Relaxed point defects in Cu2Al2TeS3 (C2)

Each is one defect in a periodic cell, named by the atoms that it adds and removes. Nearby atoms may have rearranged, and its site needn't be the most stable one. Unless it was free, the lattice is the bulk crystal's, which may come from another functional.

One interstitial Cl atom (Al12ClCu12S18Te6, charge +1), relaxed in HSE06:
49
Lattice="3.6222 -8.2144 4.9291 3.6222 8.2144 4.9291 -4.8307 0 9.8501" pbc="T T T"
S 1.35 -3.779 3.53
S 1.139 1.549 3.652
Cu -0.454 -0.025 4.293
Te 3.587 -6.721 4.9
Te 3.556 -1.307 4.943
Te 3.601 4.26 4.937
Cu 1.593 2.831 5.547
Cu 1.584 -2.764 5.668
S -0.096 -1.281 6.26
Al 4.25 5.843 6.821
Al 4.193 -5.237 6.909
Al 4.256 0.22 6.856
S 2.324 1.362 7.167
S 2.382 -3.985 7.436
S 2.353 6.984 7.424
Al 0.492 0.228 7.882
Al 0.632 -5.165 8.196
Cu 3.27 3.044 8.207
S 4.872 -1.157 8.56
S -1.175 1.589 8.599
S -1.124 -3.911 8.868
Cu -2.885 0.024 9.048
Cu 3.172 -2.639 9.131
Cl 0.171 4.876 9.523
Te 1.224 -1.143 9.894
Te 1.235 -6.796 10.018
Te 2.025 3.299 10.39
Cu 5.235 0.051 10.558
Cu -0.752 -2.553 10.72
Cu -1.112 2.547 10.682
S 3.547 -3.882 11.08
S -2.476 -1.066 11.117
S 3.604 1.609 11.447
Al 1.852 -5.176 11.877
Al 1.675 0.413 11.866
Al 1.953 5.493 11.966
S 0.078 6.802 12.266
S 0.027 -3.965 12.364
S -0.15 1.556 12.471
Al 3.993 -2.261 12.566
Al -1.813 -5.204 12.773
Al -1.85 5.731 12.801
Al -1.942 0.254 12.89
S 2.309 -1.024 13.441
Cu 0.744 -2.651 14.102
Cu 0.782 2.796 14.203
Cu 2.827 -0.032 15.525
S 1.083 -3.917 16.094
S 1.182 1.517 16.093

One interstitial Cl atom (Al12ClCu12S18Te6, atomic moments summing to 0.9 μB), relaxed in HSE06:
49
Lattice="3.6222 -8.2144 4.9291 3.6222 8.2144 4.9291 -4.8307 0 9.8501" pbc="T T T"
S 1.188 1.506 3.638
Cu -0.492 -0.001 4.202
Te 3.51 -6.736 4.948
Te 3.556 4.211 4.907
Cu 1.664 -2.806 5.548
Cu 1.554 2.751 5.554
S -0.007 -1.3 6.072
Al 4.236 0.259 6.811
Al 4.275 -5.229 6.925
Al 4.138 5.614 6.953
S 2.405 1.478 7.292
S 2.439 -3.973 7.371
S 2.332 6.891 7.401
Al 0.565 -5.183 7.746
Al 0.599 0.191 7.676
Al 0.49 5.664 7.856
S -1.184 1.425 7.983
S -1.105 -3.833 8.478
S 4.789 -1.102 8.554
S 4.796 4.171 8.572
Cu 3.079 -2.593 9.125
Cu 3.1 2.687 9.108
Cu -2.869 0.036 9.188
Te 1.103 -6.744 9.651
Te 1.074 -1.16 9.836
Te 1.107 4.141 9.843
Cu -0.823 -2.771 10.561
Cu 5.189 -0.022 10.58
Cl -1.797 1.383 10.717
S 3.552 -3.876 11.029
S 3.563 1.554 11.063
S -2.564 -1.406 11.21
Al 1.795 -5.199 11.539
Cu -0.563 3.178 11.483
Al 1.825 5.742 11.73
Al 1.855 0.282 11.829
S 0.006 -4.027 12.307
S -0.002 7.004 12.332
Al -1.853 0.292 12.699
Al -1.848 -5.229 12.809
S 0.226 1.458 12.793
Al -1.897 5.846 12.889
S 2.43 -1.225 13.455
Cu 0.751 -2.723 14.069
Cu 0.935 2.998 14.333
Te -1.247 -1.27 14.705
Cu 2.83 -0.008 15.447
S 1.205 1.534 16.113
S 1.119 -3.765 16.16

One interstitial Cl atom (Al12ClCu12S18Te6, charge -1), loosely relaxed in HSE06:
49
Lattice="3.6222 -8.2144 4.9291 3.6222 8.2144 4.9291 -4.8307 0 9.8501" pbc="T T T"
S 1.189 -4.034 3.647
S 1.184 1.518 3.678
Cu -0.491 0.002 4.228
Te 3.432 -6.753 4.943
Te 3.586 4.243 4.912
Cu 1.694 -2.8 5.561
Cu 1.588 2.781 5.569
S 0.004 -1.301 6.085
Al 4.256 0.251 6.812
Al 4.362 -5.293 6.867
Al 4.16 5.629 6.97
S 2.488 -4.01 7.345
S 2.428 1.47 7.288
S 2.347 6.906 7.404
Al 0.6 -5.178 7.74
Al 0.582 0.228 7.676
Al 0.507 5.674 7.842
S -1.158 1.468 8.038
S -1.081 -3.831 8.469
S 4.787 -1.105 8.563
Cu 3.067 -2.608 9.085
Cu 3.129 2.685 9.098
Cu -3.221 -0.3 9.343
Te 1.116 -6.723 9.667
Te 1.091 -1.144 9.825
Te 1.138 4.139 9.805
Cu -0.795 -2.769 10.556
Cu 5.126 -0.031 10.605
Cl -1.937 1.493 10.758
S 3.574 -3.849 11.005
S 3.532 1.564 11.08
S -2.527 -1.407 11.265
Cu -0.521 3.243 11.455
Al 1.851 -5.204 11.568
Al 1.825 5.728 11.713
Al 1.836 0.287 11.838
S 0.025 -4.039 12.299
S -0.002 6.972 12.262
Al -1.837 0.367 12.685
Al -1.833 -5.236 12.818
S 0.24 1.471 12.796
Al -1.885 5.861 12.877
S 2.436 -1.23 13.44
Cu 0.742 -2.711 14.055
Cu 0.955 3.019 14.328
Te -1.244 -1.235 14.687
Cu 2.829 0 15.412
S 1.212 1.542 16.114
S 1.113 -3.716 16.159

One interstitial Cl atom (Al12ClCu12S18Te6, charge +3), relaxed in HSE06:
49
Lattice="3.6222 -8.2144 4.9291 3.6222 8.2144 4.9291 -4.8307 0 9.8501" pbc="T T T"
S 1.358 -3.73 3.549
S 1.124 1.555 3.658
Cu -0.484 -0.009 4.304
Te 3.59 -1.283 4.923
Cu 1.645 2.802 5.53
Cu 1.624 -2.682 5.692
S -0.099 -1.259 6.239
Al 4.286 5.897 6.818
Al 4.186 -5.208 6.912
Al 4.318 0.212 6.877
S 2.35 1.335 7.145
S 2.381 -3.945 7.449
S 2.376 7.022 7.405
Al 0.484 0.228 7.896
Cu 3.368 3.039 8.08
Al 0.631 -5.144 8.169
S 4.888 -1.138 8.591
S -1.159 1.611 8.598
S -1.149 -3.9 8.832
Cu -2.879 0.069 9.031
Cu 3.198 -2.62 9.142
Cl 0.23 4.875 9.531
Te 1.233 -1.162 9.878
Te 1.21 -6.779 10.024
Te 2.104 3.23 10.314
Cu 5.256 0.105 10.553
Cu -0.759 -2.541 10.69
Cu -1.037 2.602 10.658
S 3.619 -3.876 11.062
S -2.445 -1.03 11.09
S 3.626 1.593 11.436
Al 1.906 -5.142 11.882
Al 1.685 0.38 11.866
Al 1.947 5.507 11.918
S 0.064 -3.923 12.339
S 0.085 6.817 12.28
S -0.112 1.589 12.458
Al 4.032 -2.258 12.568
Al -1.774 -5.163 12.781
Al -1.921 0.296 12.847
Al -1.856 5.759 12.806
S 2.344 -1.03 13.449
Cu 0.772 -2.677 14.124
Cu 0.792 2.797 14.208
Te -1.223 -6.688 14.75
Te -1.189 4.271 14.798
Cu 2.84 -0.037 15.544
S 1.098 -3.9 16.116
S 1.218 1.552 16.089

One interstitial Cl atom (Al12ClCu12S18Te6, charge +2, atomic moments summing to 0.8 μB), loosely relaxed in HSE06:
49
Lattice="3.6222 -8.2144 4.9291 3.6222 8.2144 4.9291 -4.8307 0 9.8501" pbc="T T T"
S 1.303 -3.737 3.574
S 1.152 1.569 3.652
Cu -0.467 0.009 4.281
Te 3.583 -6.713 4.914
Te 3.567 -1.283 4.918
Te 3.625 4.256 4.972
Cu 1.609 2.811 5.552
Cu 1.598 -2.719 5.698
S -0.108 -1.266 6.236
Al 4.239 5.897 6.824
Al 4.189 -5.223 6.913
Al 4.27 0.188 6.872
S 2.301 1.333 7.181
S 2.382 -3.97 7.44
S 2.34 7.004 7.428
Al 0.443 0.205 7.905
Cu 3.294 3.069 8.057
Al 0.638 -5.165 8.189
S 4.872 -1.178 8.572
S -1.194 1.592 8.604
S -1.146 -3.917 8.806
Cu 3.183 -2.659 9.149
Cu -2.898 0.027 9.051
Cl 0.244 4.869 9.544
Te 1.221 -1.177 9.89
Te 1.206 -6.794 10.027
Te 2.11 3.202 10.326
Cu 5.251 0.051 10.543
Cu -0.776 -2.568 10.686
Cu -1.08 2.566 10.662
S 3.551 -3.898 11.102
S -2.467 -1.056 11.124
S 3.617 1.561 11.448
Al 1.826 -5.173 11.878
Al 1.671 0.352 11.876
Al 1.942 5.524 11.928
S 0.064 6.804 12.276
S 0.002 -3.942 12.359
S -0.109 1.583 12.453
Al 3.993 -2.27 12.577
Al -1.82 -5.186 12.805
Al -1.854 5.716 12.815
Al -1.927 0.295 12.868
S 2.305 -1.049 13.466
Cu 0.739 -2.681 14.12
Cu 0.789 2.786 14.217
Cu 2.801 -0.024 15.552
S 1.091 -3.918 16.103
S 1.154 1.539 16.125
